Relaxed structures from a DFT study of CH3C(CH)NC(CH3)(O)NC(CH2)CH2 adsorbed on Cu(111)

They can include metastable forms and reference structures, such as a clean host or a free molecule. Learned potentials proposed many of the starting structures, and made any amorphous part.

A slab (C8Cu100H11N2O), relaxed in rev-vdW-DF2 with the first 50 atoms held:
122
Lattice="12.7551 0 0 -6.3776 11.0463 0 0 0 25" pbc="T T F"
Cu 1.275 0.736 6
Cu 3.826 0.736 6
Cu 6.378 0.736 6
Cu 8.929 0.736 6
Cu 11.48 0.736 6
Cu 0 2.946 6
Cu 2.551 2.946 6
Cu 5.102 2.946 6
Cu 7.653 2.946 6
Cu 10.204 2.946 6
Cu -1.276 5.155 6
Cu 1.275 5.155 6
Cu 3.826 5.155 6
Cu 6.378 5.155 6
Cu 8.929 5.155 6
Cu -2.551 7.364 6
Cu 0 7.364 6
Cu 2.551 7.364 6
Cu 5.102 7.364 6
Cu 7.653 7.364 6
Cu -3.827 9.573 6
Cu -1.276 9.573 6
Cu 1.275 9.573 6
Cu 3.826 9.573 6
Cu 6.378 9.573 6
Cu 0 0 8.083
Cu 2.551 0 8.083
Cu 5.102 0 8.083
Cu 7.653 0 8.083
Cu 10.204 0 8.083
Cu -1.276 2.209 8.083
Cu 1.276 2.209 8.083
Cu 3.826 2.209 8.083
Cu 6.378 2.209 8.083
Cu 8.929 2.209 8.083
Cu -2.551 4.418 8.083
Cu 0 4.418 8.083
Cu 2.551 4.418 8.083
Cu 5.102 4.418 8.083
Cu 7.653 4.418 8.083
Cu -3.827 6.628 8.083
Cu -1.276 6.628 8.083
Cu 1.275 6.628 8.083
Cu 3.826 6.628 8.083
Cu 6.378 6.628 8.083
Cu -5.102 8.837 8.083
Cu -2.551 8.837 8.083
Cu 0 8.837 8.083
Cu 2.551 8.837 8.083
Cu 5.102 8.837 8.083
Cu 5.111 1.498 10.146
Cu 7.656 1.479 10.14
Cu 10.199 1.484 10.144
Cu -1.277 3.687 10.148
Cu 1.271 3.684 10.15
Cu 3.821 3.679 10.144
Cu 6.383 3.694 10.135
Cu 8.925 3.698 10.143
Cu -0.006 5.895 10.147
Cu 5.091 5.876 10.143
Cu -1.286 8.106 10.146
Cu 1.266 8.105 10.141
Cu 3.811 8.109 10.147
Cu -2.557 10.312 10.129
Cu -0.004 10.316 10.144
Cu 5.077 10.319 10.132
Cu 0.022 1.455 10.182
Cu 2.535 1.465 10.163
Cu -2.562 5.912 10.163
Cu 2.563 5.88 10.176
Cu 7.623 5.916 10.224
Cu -3.856 8.099 10.18
Cu 6.369 8.093 10.16
Cu -5.087 10.307 10.173
Cu 2.571 10.3 10.193
Cu 4.986 7.306 12.122
Cu 6.34 9.647 12.094
Cu 3.871 0.796 12.16
Cu 6.389 0.754 12.206
Cu 8.916 0.756 12.217
Cu 11.444 0.815 12.178
Cu 2.505 2.932 12.193
Cu 5.107 2.944 12.229
Cu 7.677 2.937 12.201
Cu -0.013 2.957 12.219
Cu 10.196 2.972 12.221
Cu 1.235 5.149 12.217
Cu -1.291 5.168 12.216
Cu 8.932 5.16 12.215
Cu -2.542 7.375 12.235
Cu -0.014 7.365 12.211
Cu 2.471 7.36 12.198
Cu -3.725 9.607 12.221
Cu -1.241 9.597 12.209
Cu 1.257 9.585 12.215
Cu 3.743 5.096 12.3
Cu 6.388 5.084 12.272
Cu 7.615 7.362 12.349
Cu 1.308 0.718 12.391
Cu 3.769 9.576 12.354
C 5.036 4.823 13.785
O 5.237 9.501 13.762
N 5.278 7.189 14.033
N 7.3 8.352 14.107
C -3.174 9.047 14.176
C -4.585 9.398 14.263
C -4.939 10.811 14.341
H 5.032 3.909 14.398
C 5.466 5.969 14.541
H -2.941 8.018 14.474
C 5.874 8.458 14.492
H -2.466 9.785 14.566
H 0.419 0.003 14.653
H 2.209 0.396 14.798
C 6.143 5.725 15.868
H 7.1 6.265 15.913
H 6.339 4.655 16.002
C 5.66 8.765 15.979
H 4.608 8.575 16.232
H 5.869 9.826 16.158
H 6.309 8.168 16.628
H 5.514 6.07 16.702

A slab (C8Cu100H11N2O), relaxed in rev-vdW-DF2 with the first 50 atoms held:
122
Lattice="12.7551 0 0 -6.3776 11.0463 0 0 0 25" pbc="T T F"
Cu 1.275 0.736 6
Cu 3.826 0.736 6
Cu 6.378 0.736 6
Cu 8.929 0.736 6
Cu 11.48 0.736 6
Cu 0 2.946 6
Cu 2.551 2.946 6
Cu 5.102 2.946 6
Cu 7.653 2.946 6
Cu 10.204 2.946 6
Cu -1.276 5.155 6
Cu 1.275 5.155 6
Cu 3.826 5.155 6
Cu 6.378 5.155 6
Cu 8.929 5.155 6
Cu -2.551 7.364 6
Cu 0 7.364 6
Cu 2.551 7.364 6
Cu 5.102 7.364 6
Cu 7.653 7.364 6
Cu -3.827 9.573 6
Cu -1.276 9.573 6
Cu 1.275 9.573 6
Cu 3.826 9.573 6
Cu 6.378 9.573 6
Cu 0 0 8.083
Cu 2.551 0 8.083
Cu 5.102 0 8.083
Cu 7.653 0 8.083
Cu 10.204 0 8.083
Cu -1.276 2.209 8.083
Cu 1.276 2.209 8.083
Cu 3.826 2.209 8.083
Cu 6.378 2.209 8.083
Cu 8.929 2.209 8.083
Cu -2.551 4.418 8.083
Cu 0 4.418 8.083
Cu 2.551 4.418 8.083
Cu 5.102 4.418 8.083
Cu 7.653 4.418 8.083
Cu -3.827 6.628 8.083
Cu -1.276 6.628 8.083
Cu 1.275 6.628 8.083
Cu 3.826 6.628 8.083
Cu 6.378 6.628 8.083
Cu -5.102 8.837 8.083
Cu -2.551 8.837 8.083
Cu 0 8.837 8.083
Cu 2.551 8.837 8.083
Cu 5.102 8.837 8.083
Cu -0.01 1.487 10.145
Cu 2.545 1.484 10.145
Cu 5.101 1.469 10.14
Cu 7.657 1.473 10.131
Cu 10.203 1.483 10.138
Cu 1.262 3.693 10.146
Cu 6.369 3.666 10.147
Cu 2.539 5.9 10.141
Cu 1.277 8.101 10.141
Cu 6.357 8.105 10.142
Cu -2.548 10.315 10.134
Cu 2.555 10.305 10.142
Cu 5.093 10.319 10.143
Cu -1.291 3.727 10.178
Cu 3.836 3.675 10.17
Cu 8.903 3.69 10.192
Cu -2.577 5.911 10.222
Cu -0.019 5.894 10.154
Cu 5.096 5.897 10.16
Cu 7.643 5.877 10.161
Cu -3.821 8.096 10.153
Cu -1.293 8.09 10.162
Cu 3.857 8.085 10.198
Cu -5.098 10.308 10.154
Cu 0.006 10.326 10.16
Cu 7.656 7.435 12.101
Cu 3.775 0.73 12.187
Cu 6.378 0.732 12.246
Cu 8.957 0.706 12.197
Cu 1.257 0.755 12.215
Cu 11.476 0.752 12.22
Cu 2.5 2.948 12.213
Cu 10.215 2.919 12.193
Cu -0.016 2.961 12.207
Cu 6.26 5.083 12.153
Cu 1.27 5.162 12.205
Cu 3.755 5.158 12.199
Cu 0.045 7.397 12.193
Cu 2.561 7.375 12.224
Cu -3.819 9.616 12.217
Cu -1.246 9.628 12.187
Cu 1.287 9.581 12.21
Cu 3.832 9.575 12.225
Cu 6.356 9.642 12.177
Cu 7.662 2.846 12.259
Cu 4.994 2.886 12.275
Cu 8.884 5.072 12.269
Cu -1.263 5.223 12.322
Cu -2.533 7.491 12.33
Cu 5.107 7.362 12.39
C 6.269 2.482 13.742
O 6.748 7.141 13.794
N 6.589 4.836 14.054
N 8.709 5.757 14.131
C -1.666 6.015 14.22
H 6.225 1.562 14.35
C -3.004 6.62 14.313
C -3.099 8.049 14.391
C 6.75 3.595 14.518
C 7.316 6.044 14.511
H -1.618 5.001 14.642
H -0.86 6.657 14.594
H -4.078 8.498 14.565
H -2.247 8.589 14.809
C 7.44 3.294 15.827
H 7.591 2.214 15.938
H 8.421 3.791 15.859
C 7.141 6.378 15.998
H 7.476 7.408 16.169
H 6.074 6.317 16.252
H 6.843 3.653 16.678
H 7.714 5.711 16.65

A slab (C8Cu100H11N2O), relaxed in rev-vdW-DF2 with the first 50 atoms held:
122
Lattice="12.7551 0 0 -6.3776 11.0463 0 0 0 25" pbc="T T F"
Cu 1.275 0.736 6
Cu 3.826 0.736 6
Cu 6.378 0.736 6
Cu 8.929 0.736 6
Cu 11.48 0.736 6
Cu 0 2.946 6
Cu 2.551 2.946 6
Cu 5.102 2.946 6
Cu 7.653 2.946 6
Cu 10.204 2.946 6
Cu -1.276 5.155 6
Cu 1.275 5.155 6
Cu 3.826 5.155 6
Cu 6.378 5.155 6
Cu 8.929 5.155 6
Cu -2.551 7.364 6
Cu 0 7.364 6
Cu 2.551 7.364 6
Cu 5.102 7.364 6
Cu 7.653 7.364 6
Cu -3.827 9.573 6
Cu -1.276 9.573 6
Cu 1.275 9.573 6
Cu 3.826 9.573 6
Cu 6.378 9.573 6
Cu 0 0 8.083
Cu 2.551 0 8.083
Cu 5.102 0 8.083
Cu 7.653 0 8.083
Cu 10.204 0 8.083
Cu -1.276 2.209 8.083
Cu 1.276 2.209 8.083
Cu 3.826 2.209 8.083
Cu 6.378 2.209 8.083
Cu 8.929 2.209 8.083
Cu -2.551 4.418 8.083
Cu 0 4.418 8.083
Cu 2.551 4.418 8.083
Cu 5.102 4.418 8.083
Cu 7.653 4.418 8.083
Cu -3.827 6.628 8.083
Cu -1.276 6.628 8.083
Cu 1.275 6.628 8.083
Cu 3.826 6.628 8.083
Cu 6.378 6.628 8.083
Cu -5.102 8.837 8.083
Cu -2.551 8.837 8.083
Cu 0 8.837 8.083
Cu 2.551 8.837 8.083
Cu 5.102 8.837 8.083
Cu 7.658 1.465 10.143
Cu 1.274 3.687 10.139
Cu -0.008 5.898 10.134
Cu 2.553 5.891 10.14
Cu 7.652 5.9 10.141
Cu -3.834 8.108 10.147
Cu -1.286 8.107 10.139
Cu 1.262 8.106 10.13
Cu -5.105 10.31 10.139
Cu -2.553 10.322 10.143
Cu -0.009 10.315 10.141
Cu -0.01 1.476 10.15
Cu 2.553 1.485 10.154
Cu 5.103 1.512 10.198
Cu 10.191 1.474 10.153
Cu -1.294 3.679 10.158
Cu 3.851 3.688 10.183
Cu 6.379 3.675 10.165
Cu 8.933 3.691 10.184
Cu -2.579 5.885 10.181
Cu 5.085 5.891 10.184
Cu 3.83 8.089 10.163
Cu 6.348 8.091 10.176
Cu 2.539 10.319 10.161
Cu 5.091 10.315 10.156
Cu 6.423 5.2 12.13
Cu 1.28 0.746 12.211
Cu 3.82 0.746 12.213
Cu 6.36 0.676 12.198
Cu 11.51 0.729 12.219
Cu 7.657 2.841 12.154
Cu 2.542 2.941 12.21
Cu 0.025 2.954 12.203
Cu -1.277 5.167 12.198
Cu 1.215 5.174 12.194
Cu 3.695 5.17 12.23
Cu -2.542 7.405 12.202
Cu -0.029 7.379 12.207
Cu 2.483 7.41 12.174
Cu 7.662 7.447 12.189
Cu -3.827 9.605 12.212
Cu -1.293 9.577 12.212
Cu 1.252 9.566 12.205
Cu 3.827 9.554 12.197
Cu 6.372 9.602 12.209
Cu 8.945 0.663 12.302
Cu 10.286 2.921 12.276
Cu 8.97 5.197 12.304
Cu 5.153 2.919 12.397
Cu 5.062 7.375 12.358
C 9.717 1.696 13.803
N 5.715 4.154 13.926
O 7.736 5.429 13.872
N 7.815 3.115 14.084
C 3.391 4.68 14.246
C 4.755 5.129 14.201
C 5.035 6.558 14.311
H 10.502 1.209 14.398
H 3.237 3.631 14.513
C 7.096 4.321 14.499
C 8.957 2.637 14.579
H 2.647 5.376 14.639
H 6.054 6.833 14.597
H 4.255 7.13 14.827
C 9.555 3.057 15.903
H 9.785 4.134 15.893
C 6.971 4.54 16.011
H 10.491 2.515 16.076
H 6.186 5.277 16.213
H 7.904 4.928 16.43
H 6.696 3.6 16.51
H 8.876 2.861 16.744

A slab (C8Cu100H11N2O), relaxed in rev-vdW-DF2 with the first 50 atoms held:
122
Lattice="12.7551 0 0 -6.3776 11.0463 0 0 0 25" pbc="T T F"
Cu 1.275 0.736 6
Cu 3.826 0.736 6
Cu 6.378 0.736 6
Cu 8.929 0.736 6
Cu 11.48 0.736 6
Cu 0 2.946 6
Cu 2.551 2.946 6
Cu 5.102 2.946 6
Cu 7.653 2.946 6
Cu 10.204 2.946 6
Cu -1.276 5.155 6
Cu 1.275 5.155 6
Cu 3.826 5.155 6
Cu 6.378 5.155 6
Cu 8.929 5.155 6
Cu -2.551 7.364 6
Cu 0 7.364 6
Cu 2.551 7.364 6
Cu 5.102 7.364 6
Cu 7.653 7.364 6
Cu -3.827 9.573 6
Cu -1.276 9.573 6
Cu 1.275 9.573 6
Cu 3.826 9.573 6
Cu 6.378 9.573 6
Cu 0 0 8.083
Cu 2.551 0 8.083
Cu 5.102 0 8.083
Cu 7.653 0 8.083
Cu 10.204 0 8.083
Cu -1.276 2.209 8.083
Cu 1.276 2.209 8.083
Cu 3.826 2.209 8.083
Cu 6.378 2.209 8.083
Cu 8.929 2.209 8.083
Cu -2.551 4.418 8.083
Cu 0 4.418 8.083
Cu 2.551 4.418 8.083
Cu 5.102 4.418 8.083
Cu 7.653 4.418 8.083
Cu -3.827 6.628 8.083
Cu -1.276 6.628 8.083
Cu 1.275 6.628 8.083
Cu 3.826 6.628 8.083
Cu 6.378 6.628 8.083
Cu -5.102 8.837 8.083
Cu -2.551 8.837 8.083
Cu 0 8.837 8.083
Cu 2.551 8.837 8.083
Cu 5.102 8.837 8.083
Cu 7.658 1.461 10.138
Cu -0.016 5.884 10.137
Cu 5.086 5.884 10.148
Cu 7.658 5.898 10.14
Cu -3.828 8.106 10.142
Cu -1.29 8.089 10.144
Cu 1.263 8.085 10.139
Cu 3.805 8.107 10.13
Cu 6.362 8.105 10.143
Cu -5.098 10.32 10.137
Cu -2.555 10.314 10.138
Cu -0.01 10.298 10.135
Cu -0.007 1.481 10.157
Cu 2.553 1.506 10.169
Cu 5.099 1.496 10.165
Cu 10.192 1.478 10.153
Cu -1.29 3.679 10.162
Cu 1.295 3.68 10.164
Cu 3.846 3.699 10.242
Cu 6.379 3.675 10.165
Cu 8.934 3.69 10.186
Cu -2.591 5.874 10.2
Cu 2.562 5.877 10.169
Cu 2.534 10.32 10.156
Cu 5.089 10.325 10.153
Cu 7.682 2.845 12.148
Cu 6.35 5.247 12.11
Cu 6.375 0.643 12.179
Cu 1.272 0.741 12.202
Cu 3.815 0.7 12.185
Cu 11.505 0.734 12.225
Cu 0.022 2.959 12.202
Cu -1.314 5.159 12.216
Cu 1.216 5.183 12.185
Cu -2.571 7.376 12.218
Cu -0.035 7.362 12.212
Cu 2.499 7.4 12.204
Cu 5.072 7.425 12.19
Cu 7.648 7.459 12.174
Cu -1.296 9.549 12.209
Cu 1.258 9.548 12.201
Cu -3.832 9.593 12.213
Cu 3.822 9.556 12.198
Cu 6.366 9.603 12.208
Cu 8.964 0.657 12.29
Cu 5.178 2.834 12.295
Cu 10.278 2.924 12.297
Cu 2.561 2.973 12.343
Cu 3.794 5.281 12.336
Cu 8.883 5.186 12.364
C 9.768 1.679 13.809
O 7.292 5.187 13.828
N 7.785 2.962 14.091
N 5.531 3.53 14.123
C 3.134 3.458 14.273
C 4.381 4.242 14.314
H 10.548 1.174 14.396
C 4.278 5.675 14.386
C 6.868 4.016 14.538
C 8.855 2.415 14.649
H 5.187 6.255 14.552
H 3.249 2.451 14.694
H 2.27 3.992 14.685
H 3.373 6.088 14.838
C 6.842 4.352 16.03
C 9.205 2.505 16.117
H 6.083 5.124 16.2
H 9.995 1.781 16.352
H 9.586 3.506 16.368
H 7.809 4.755 16.35
H 6.578 3.472 16.63
H 8.341 2.301 16.761
